Relaxed crystal structures

Zn(BF4)F (C2/c), relaxed in r2SCAN:
{"group": "C2/c", "cell": {"a": 7.45, "b": 7.158, "c": 7.177, "beta": 119.13}, "sites": [["Zn", "4a", 0, 0, 0], ["B", "4e", 0, 0.3965, 0.25], ["F", "4e", 0, 0.9195, 0.25], ["F", "8f", 0.0093, 0.2838, 0.4149], ["F", "8f", 0.1745, 0.5099, 0.3308]]}

Zn3In2F8 (C2/m), relaxed in r2SCAN:
{"group": "C2/m", "cell": {"a": 14.817, "b": 6.103, "c": 5.277, "beta": 108.63}, "sites": [["Zn", "2a", 0, 0, 0], ["Zn", "4h", 0, 0.2564, 0.5], ["In", "4i", 0.3167, 0, 0.8425], ["F", "4i", 0.0724, 0, 0.3973], ["F", "4i", 0.418, 0, 0.5663], ["F", "8j", 0.0757, 0.2407, 0.8941]]}

Zn3In2F8 (R-3m), relaxed in r2SCAN:
{"group": "R-3m", "cell": {"a": 6.102, "c": 21.489}, "sites": [["Zn", "9e", 0.5, 0, 0], ["In", "6c", 0, 0, 0.1184], ["F", "6c", 0, 0, 0.3826], ["F", "18h", 0.826, 0.174, 0.0495]]}

TlZnF3 (P63/mmc), relaxed in r2SCAN:
{"group": "P6_3/mmc", "cell": {"a": 5.905, "c": 14.413}, "sites": [["Tl", "2b", 0, 0, 0.25], ["Tl", "4f", "1/3", "2/3", 0.0993], ["Zn", "2a", 0, 0, 0], ["Zn", "4f", "1/3", "2/3", 0.8479], ["F", "6h", 0.5175, 0.035, 0.25], ["F", "12k", 0.835, 0.67, 0.0803]]}
